Relaxed structures from a DFT study of CH3CC adsorbed on Ru(0001)

They can include metastable forms and reference structures, such as a clean host or a free molecule. Learned potentials proposed many of the starting structures, and made any amorphous part.

A slab (C3H3Ru64), relaxed in rev-vdW-DF2 with the first 32 atoms held:
70
Lattice="10.8425 0 0 -5.4212 9.3898 0 0 0 22.5" pbc="T T F"
Ru 0 1.565 6
Ru 2.711 1.565 6
Ru 5.421 1.565 6
Ru 8.132 1.565 6
Ru -1.355 3.912 6
Ru 1.355 3.912 6
Ru 4.066 3.912 6
Ru 6.777 3.912 6
Ru -2.711 6.26 6
Ru 0 6.26 6
Ru 2.711 6.26 6
Ru 5.421 6.26 6
Ru -4.066 8.607 6
Ru -1.355 8.607 6
Ru 1.355 8.607 6
Ru 4.066 8.607 6
Ru 1.355 0.783 8.138
Ru 4.066 0.783 8.138
Ru 6.777 0.783 8.138
Ru 9.487 0.783 8.138
Ru 0 3.13 8.138
Ru 2.711 3.13 8.138
Ru 5.421 3.13 8.138
Ru 8.132 3.13 8.138
Ru -1.355 5.477 8.138
Ru 1.355 5.477 8.138
Ru 4.066 5.477 8.138
Ru 6.777 5.477 8.138
Ru -2.711 7.825 8.138
Ru 0 7.825 8.138
Ru 2.711 7.825 8.138
Ru 5.421 7.825 8.138
Ru 4.081 8.599 10.234
Ru 0.019 1.569 10.255
Ru 2.728 1.563 10.273
Ru 5.429 1.56 10.268
Ru 8.146 1.561 10.283
Ru -1.351 3.908 10.268
Ru 1.356 3.912 10.269
Ru 4.076 3.898 10.273
Ru 6.78 3.906 10.271
Ru 2.717 6.241 10.255
Ru -2.707 6.258 10.267
Ru 0.006 6.258 10.268
Ru 5.424 6.268 10.278
Ru -4.072 8.601 10.278
Ru -1.348 8.608 10.272
Ru 1.366 8.597 10.283
Ru 1.404 0.808 12.326
Ru 4.071 0.774 12.331
Ru -0.003 3.119 12.33
Ru 2.705 3.133 12.33
Ru 5.432 3.129 12.331
Ru 8.128 3.16 12.338
Ru 4.068 5.422 12.326
Ru -1.355 5.477 12.323
Ru 1.363 5.485 12.33
Ru 6.765 5.495 12.335
Ru -2.732 7.826 12.335
Ru -0.028 7.813 12.338
Ru 6.826 0.754 12.388
Ru 9.479 0.898 12.376
Ru 2.607 7.773 12.376
Ru 5.469 7.797 12.427
C 4.082 8.597 13.582
C 2.929 9.264 13.988
C 7.846 0.169 15.372
H 6.89 0.708 15.365
H 8.585 0.784 15.911
H 2.285 8.616 15.924

A slab (C3H3Ru64), relaxed in rev-vdW-DF2 with the first 32 atoms held:
70
Lattice="10.8425 0 0 -5.4212 9.3898 0 0 0 22.5" pbc="T T F"
Ru 0 1.565 6
Ru 2.711 1.565 6
Ru 5.421 1.565 6
Ru 8.132 1.565 6
Ru -1.355 3.912 6
Ru 1.355 3.912 6
Ru 4.066 3.912 6
Ru 6.777 3.912 6
Ru -2.711 6.26 6
Ru 0 6.26 6
Ru 2.711 6.26 6
Ru 5.421 6.26 6
Ru -4.066 8.607 6
Ru -1.355 8.607 6
Ru 1.355 8.607 6
Ru 4.066 8.607 6
Ru 1.355 0.783 8.138
Ru 4.066 0.783 8.138
Ru 6.777 0.783 8.138
Ru 9.487 0.783 8.138
Ru 0 3.13 8.138
Ru 2.711 3.13 8.138
Ru 5.421 3.13 8.138
Ru 8.132 3.13 8.138
Ru -1.355 5.477 8.138
Ru 1.355 5.477 8.138
Ru 4.066 5.477 8.138
Ru 6.777 5.477 8.138
Ru -2.711 7.825 8.138
Ru 0 7.825 8.138
Ru 2.711 7.825 8.138
Ru 5.421 7.825 8.138
Ru 6.776 3.904 10.236
Ru 8.133 1.546 10.259
Ru 0.005 1.562 10.267
Ru 2.72 1.562 10.266
Ru 5.427 1.572 10.275
Ru -1.353 3.904 10.283
Ru 1.364 3.912 10.272
Ru 4.085 3.901 10.276
Ru -2.711 6.255 10.28
Ru 0.002 6.253 10.27
Ru 2.707 6.26 10.273
Ru 5.412 6.262 10.253
Ru -4.06 8.601 10.267
Ru -1.344 8.603 10.271
Ru 1.359 8.59 10.273
Ru 4.079 8.604 10.272
Ru 6.777 0.726 12.324
Ru 1.364 0.784 12.325
Ru 4.077 0.8 12.338
Ru 9.482 0.788 12.33
Ru 0.035 3.121 12.335
Ru 2.737 3.127 12.336
Ru 1.353 5.468 12.33
Ru 4.027 5.497 12.325
Ru -0.004 7.817 12.331
Ru 2.726 7.832 12.332
Ru 5.43 7.812 12.332
Ru -2.695 7.858 12.335
Ru 5.377 3.101 12.432
Ru 8.239 3.08 12.376
Ru -1.397 5.448 12.39
Ru 6.793 5.594 12.378
C 6.764 3.897 13.586
C 7.91 4.575 13.989
C -2.423 4.866 15.372
H -1.484 5.434 15.362
H -2.251 3.919 15.909
H 7.667 5.448 15.927

A slab (C3H3Ru64), relaxed in rev-vdW-DF2 with the first 32 atoms held:
70
Lattice="10.8425 0 0 -5.4212 9.3898 0 0 0 22.5" pbc="T T F"
Ru 0 1.565 6
Ru 2.711 1.565 6
Ru 5.421 1.565 6
Ru 8.132 1.565 6
Ru -1.355 3.912 6
Ru 1.355 3.912 6
Ru 4.066 3.912 6
Ru 6.777 3.912 6
Ru -2.711 6.26 6
Ru 0 6.26 6
Ru 2.711 6.26 6
Ru 5.421 6.26 6
Ru -4.066 8.607 6
Ru -1.355 8.607 6
Ru 1.355 8.607 6
Ru 4.066 8.607 6
Ru 1.355 0.783 8.138
Ru 4.066 0.783 8.138
Ru 6.777 0.783 8.138
Ru 9.487 0.783 8.138
Ru 0 3.13 8.138
Ru 2.711 3.13 8.138
Ru 5.421 3.13 8.138
Ru 8.132 3.13 8.138
Ru -1.355 5.477 8.138
Ru 1.355 5.477 8.138
Ru 4.066 5.477 8.138
Ru 6.777 5.477 8.138
Ru -2.711 7.825 8.138
Ru 0 7.825 8.138
Ru 2.711 7.825 8.138
Ru 5.421 7.825 8.138
Ru 5.427 6.235 10.235
Ru 0.007 1.561 10.259
Ru 2.726 1.567 10.256
Ru 5.429 1.558 10.273
Ru 8.13 1.566 10.255
Ru -1.345 3.907 10.276
Ru 1.361 3.906 10.274
Ru 4.067 3.912 10.271
Ru 6.789 3.912 10.273
Ru -2.709 6.261 10.273
Ru 0.008 6.259 10.264
Ru 2.723 6.262 10.273
Ru -4.058 8.595 10.265
Ru -1.353 8.609 10.272
Ru 1.368 8.608 10.273
Ru 4.072 8.596 10.268
Ru 4.064 0.786 12.327
Ru 6.786 0.788 12.326
Ru 5.424 3.133 12.33
Ru 8.124 3.149 12.33
Ru 2.727 3.151 12.328
Ru -1.354 5.49 12.327
Ru 1.358 5.489 12.327
Ru 4.072 5.483 12.327
Ru 6.778 5.483 12.327
Ru -2.67 7.812 12.339
Ru 0 7.83 12.33
Ru 2.674 7.808 12.342
Ru 1.361 0.83 12.399
Ru 9.491 0.83 12.4
Ru 0.003 3.154 12.351
Ru 5.425 7.8 12.397
C 5.421 9.178 13.767
C 0.018 1.085 14.13
H 0.027 2.97 15.187
C 0.023 1.888 15.385
H 0.92 1.644 15.978
H -0.873 1.653 15.981

A slab (C3H3Ru64), relaxed in rev-vdW-DF2 with the first 32 atoms held:
70
Lattice="10.8425 0 0 -5.4212 9.3898 0 0 0 22.5" pbc="T T F"
Ru 0 1.565 6
Ru 2.711 1.565 6
Ru 5.421 1.565 6
Ru 8.132 1.565 6
Ru -1.355 3.912 6
Ru 1.355 3.912 6
Ru 4.066 3.912 6
Ru 6.777 3.912 6
Ru -2.711 6.26 6
Ru 0 6.26 6
Ru 2.711 6.26 6
Ru 5.421 6.26 6
Ru -4.066 8.607 6
Ru -1.355 8.607 6
Ru 1.355 8.607 6
Ru 4.066 8.607 6
Ru 1.355 0.783 8.138
Ru 4.066 0.783 8.138
Ru 6.777 0.783 8.138
Ru 9.487 0.783 8.138
Ru 0 3.13 8.138
Ru 2.711 3.13 8.138
Ru 5.421 3.13 8.138
Ru 8.132 3.13 8.138
Ru -1.355 5.477 8.138
Ru 1.355 5.477 8.138
Ru 4.066 5.477 8.138
Ru 6.777 5.477 8.138
Ru -2.711 7.825 8.138
Ru 0 7.825 8.138
Ru 2.711 7.825 8.138
Ru 5.421 7.825 8.138
Ru -4.06 8.582 10.235
Ru 0.006 1.554 10.268
Ru 2.719 1.553 10.265
Ru 5.423 1.566 10.271
Ru 8.145 1.566 10.273
Ru -1.357 3.913 10.254
Ru 1.362 3.908 10.259
Ru 4.081 3.914 10.256
Ru 6.784 3.906 10.273
Ru -2.698 6.259 10.273
Ru 0.01 6.254 10.277
Ru 2.716 6.253 10.274
Ru 5.423 6.26 10.271
Ru -1.353 8.609 10.273
Ru 1.363 8.607 10.264
Ru 4.078 8.609 10.273
Ru 4.106 0.77 12.339
Ru 6.777 0.788 12.33
Ru 9.451 0.766 12.342
Ru 5.419 3.133 12.326
Ru 8.142 3.135 12.325
Ru -1.363 5.497 12.33
Ru 4.083 5.499 12.328
Ru 6.779 5.48 12.33
Ru -2.71 7.831 12.327
Ru 0.001 7.838 12.327
Ru 2.714 7.836 12.327
Ru 5.428 7.83 12.328
Ru 1.359 0.756 12.397
Ru 0.003 3.178 12.4
Ru 2.718 3.177 12.399
Ru 1.359 5.501 12.351
C 1.355 2.136 13.766
C 1.375 3.434 14.128
H 1.416 5.316 15.191
C 1.381 4.234 15.385
H 0.471 4.02 15.967
H 2.261 3.966 15.991
